Relaxed surfaces of HfZrO4 (P-4m2)

Miller indices refer to the conventional cell with roughly a = 3.6 Å, c = 5.3 Å. A slab's termination, or an adsorbate's site, needn't be the most stable one. Unless it was free, the lattice is the bulk crystal's, which may come from another functional.

A (102) slab (5 Hf, 20 O and 5 Zr atoms), relaxed in r2SCAN with the first 12 atoms held:
30
Lattice="3.5889 0 0 0 8.8725 0 0 0 26.1515" pbc="T T F"
Hf 0 0.162 11.5
O 0 2.54 11.719
O 0 6.985 11.731
O 1.794 0.76 12.323
O 1.794 5.205 12.335
Zr 1.794 3.147 12.554
Hf 0 6.131 13.609
O 0 4.082 13.841
O 0 8.509 13.829
O 1.794 2.302 14.444
O 1.794 6.729 14.432
Zr 1.794 0.243 14.664
O 0 8.805 7.43
Zr 1.794 0.401 8.259
O 1.794 2.446 8.253
Hf 0 3.089 9.501
O 0 5.366 9.539
O 0 1.084 9.714
O 1.794 8.011 9.999
O 1.794 3.704 10.376
Zr 1.794 5.992 10.448
Hf 0 3.294 15.715
O 0 5.558 15.8
O 0 1.278 16.178
O 1.794 8.2 16.454
O 1.794 3.883 16.616
Zr 1.794 6.189 16.689
Hf 0 0.037 17.889
O 0 6.873 17.917
O 1.794 0.5 18.707

A (100) slab (8 Hf, 32 O and 8 Zr atoms), relaxed in r2SCAN with the first 18 atoms held:
48
Lattice="3.5889 0 0 0 10.4308 0 0 0 29.3556" pbc="T T F"
Hf 0 0 12.883
O 1.794 1.017 12.883
O 1.794 3.64 12.883
Hf 0 5.215 12.883
O 1.794 6.233 12.883
O 1.794 8.856 12.883
O 0 1.575 14.678
Zr 1.794 2.608 14.678
O 0 4.198 14.678
O 0 6.791 14.678
Zr 1.794 7.823 14.678
O 0 9.413 14.678
Hf 0 0 16.472
O 1.794 1.017 16.472
O 1.794 3.64 16.472
Hf 0 5.215 16.472
O 1.794 6.233 16.472
O 1.794 8.856 16.472
O 0 1.385 7.55
O 0 3.99 7.592
Zr 1.794 2.628 7.792
O 1.794 6.275 9.195
O 1.794 9.222 9.199
Hf 0 5.222 9.331
Hf 0 0.111 9.351
O 1.794 1.269 9.358
O 1.794 3.755 9.418
Zr 1.794 7.922 10.852
O 0 6.83 10.977
O 0 1.535 11.076
O 0 4.177 11.108
O 0 9.411 11.073
Zr 1.794 2.623 11.157
Zr 1.794 7.838 18.198
O 0 9.392 18.248
O 0 4.195 18.283
O 0 6.75 18.279
O 0 1.615 18.378
Zr 1.794 2.707 18.503
O 1.794 8.97 19.937
Hf 0 0.007 20.025
Hf 0 5.327 20.005
O 1.794 6.484 19.998
O 1.794 1.059 20.161
O 1.794 4.006 20.157
Zr 1.794 7.844 21.563
O 0 6.6 21.805
O 0 9.206 21.763

A (001) slab (12 Hf, 48 O and 12 Zr atoms), relaxed in r2SCAN with the first 32 atoms held:
72
Lattice="3.5889 0 0 0 14.3556 0 0 0 30.0883" pbc="T T F"
O 0 1.794 12.157
O 0 5.383 12.157
O 0 8.972 12.157
O 0 12.561 12.157
O 1.794 0 12.715
O 1.794 3.589 12.715
O 1.794 7.178 12.715
O 1.794 10.767 12.715
Hf 0 0 13.733
Hf 0 3.589 13.733
Hf 0 7.178 13.733
Hf 0 10.767 13.733
O 0 1.794 14.75
O 0 5.383 14.75
O 0 8.972 14.75
O 0 12.561 14.75
O 1.794 0 15.308
O 1.794 3.589 15.308
O 1.794 7.178 15.308
O 1.794 10.767 15.308
Zr 1.794 1.794 16.341
Zr 1.794 5.383 16.341
Zr 1.794 8.972 16.341
Zr 1.794 12.561 16.341
O 0 1.794 17.373
O 0 5.383 17.373
O 0 8.972 17.373
O 0 12.561 17.373
O 1.794 0 17.931
O 1.794 3.589 17.931
O 1.794 7.178 17.931
O 1.794 10.767 17.931
O 1.77 -0.001 7.538
O 2.385 3.584 7.525
O 1.77 7.176 7.538
O 2.385 10.761 7.525
Hf 0.627 3.588 8.433
Hf 0.627 10.766 8.433
Hf 3.523 0 8.457
Hf 3.523 7.178 8.457
O 0.315 1.791 9.342
O 0.314 5.386 9.341
O 0.315 8.969 9.342
O 0.314 12.564 9.341
O 2.167 0 10.194
O 1.919 3.589 10.181
O 2.167 7.178 10.194
O 1.919 10.767 10.181
Zr 1.776 1.787 11.138
Zr 1.776 5.392 11.138
Zr 1.776 8.964 11.138
Zr 1.776 12.569 11.138
Hf 3.569 0.007 18.932
Hf 3.569 3.58 18.932
Hf 3.569 7.185 18.932
Hf 3.569 10.758 18.932
O 0.39 1.794 19.869
O 0.205 5.383 19.876
O 0.39 8.972 19.869
O 0.205 12.561 19.876
O 2.19 0.001 20.711
O 2.19 3.587 20.711
O 2.19 7.179 20.711
O 2.19 10.765 20.711
Zr 1.804 1.794 21.61
Zr 2.496 5.383 21.645
Zr 1.804 8.972 21.61
Zr 2.496 12.561 21.645
O 0.052 1.794 22.549
O 0.052 8.972 22.549
O 0.666 5.383 22.568
O 0.666 12.561 22.568

A (101) slab (20 Hf, 80 O and 20 Zr atoms), relaxed in r2SCAN with the first 40 atoms held:
120
Lattice="7.1778 0 0 0 12.6619 0 0 0 28.6207" pbc="T T F"
O 1.794 3.1 11.926
O 5.383 3.1 11.926
O 1.794 9.431 11.926
O 5.383 9.431 11.926
O 0 0.407 12.251
O 3.589 0.407 12.251
O 0 6.738 12.251
O 3.589 6.738 12.251
O 1.794 5.261 13.413
O 5.383 5.261 13.413
O 1.794 11.592 13.413
O 5.383 11.592 13.413
O 0 2.542 13.721
O 3.589 2.542 13.721
O 0 8.873 13.721
O 3.589 8.873 13.721
Hf 0 0.227 14.306
Hf 3.589 0.227 14.306
Zr 1.794 3.393 14.306
Zr 5.383 3.393 14.306
Hf 0 6.558 14.306
Hf 3.589 6.558 14.306
Zr 1.794 9.724 14.306
Zr 5.383 9.724 14.306
O 1.794 1.066 14.883
O 5.383 1.066 14.883
O 1.794 7.397 14.883
O 5.383 7.397 14.883
O 0 4.703 15.208
O 3.589 4.703 15.208
O 0 11.034 15.208
O 3.589 11.034 15.208
O 1.794 3.226 16.37
O 5.383 3.226 16.37
O 1.794 9.557 16.37
O 5.383 9.557 16.37
O 0 0.508 16.677
O 3.589 0.508 16.677
O 0 6.839 16.677
O 3.589 6.839 16.677
O 5.793 2.935 7.391
O 4.974 9.266 7.391
O 1.888 3.16 7.593
O 1.701 9.491 7.593
O 3.684 0.339 7.703
O 7.083 6.67 7.703
O 0.147 0.199 7.81
O 3.442 6.53 7.81
Zr 5.494 1.194 8.341
Zr 5.273 7.525 8.341
Zr 1.958 1.233 8.382
Zr 1.631 7.564 8.382
Hf 7.06 4.172 8.46
Hf 3.358 4.417 8.546
Hf 3.707 10.503 8.46
Hf 0.231 10.748 8.546
O 5.313 5.065 8.983
O 5.454 11.396 8.983
O 1.624 5.212 9.099
O 1.965 11.543 9.099
O 3.727 2.489 9.273
O 7.04 8.82 9.273
O 0.06 2.397 9.378
O 3.529 8.728 9.378
O 1.917 1.021 10.446
O 5.398 0.952 10.436
O 5.369 7.283 10.436
O 1.672 7.352 10.446
O 3.502 4.609 10.712
O 0.087 10.94 10.712
O 7.107 4.547 10.782
O 3.66 10.878 10.782
Hf 3.588 2.256 11.328
Zr 5.322 5.441 11.32
Zr 1.681 5.475 11.341
Hf 0.001 8.587 11.328
Zr 1.908 11.805 11.341
Zr 5.445 11.772 11.32
Hf 7.17 2.267 11.403
Hf 3.597 8.598 11.403
Zr 1.791 1.358 17.25
Zr 5.379 1.358 17.248
Zr 1.798 7.689 17.25
Zr 5.388 7.689 17.248
Hf 0.092 4.503 17.28
Hf 3.681 4.502 17.279
Hf 3.497 10.834 17.28
Hf 7.085 10.833 17.279
O 1.876 5.361 17.86
O 5.464 5.361 17.859
O 1.713 11.692 17.86
O 5.302 11.692 17.859
O 0.069 2.645 18.168
O 3.657 2.644 18.167
O 3.52 8.975 18.168
O 7.11 8.975 18.167
O 1.902 1.182 19.296
O 5.489 1.183 19.294
O 1.687 7.513 19.296
O 5.278 7.514 19.294
O 0.116 4.807 19.555
O 3.706 4.803 19.555
O 3.473 11.138 19.555
O 7.06 11.134 19.555
Zr 1.989 5.641 20.134
Zr 5.576 5.644 20.136
Zr 1.6 11.972 20.134
Zr 5.19 11.975 20.136
Hf 0.13 2.406 20.22
Hf 3.72 2.407 20.22
Hf 3.459 8.737 20.22
Hf 7.047 8.738 20.22
O 1.916 3.346 20.825
O 5.506 3.345 20.826
O 1.673 9.677 20.825
O 5.26 9.676 20.826
O 0.222 0.575 21.105
O 3.816 0.579 21.109
O 3.367 6.906 21.105
O 6.95 6.91 21.109
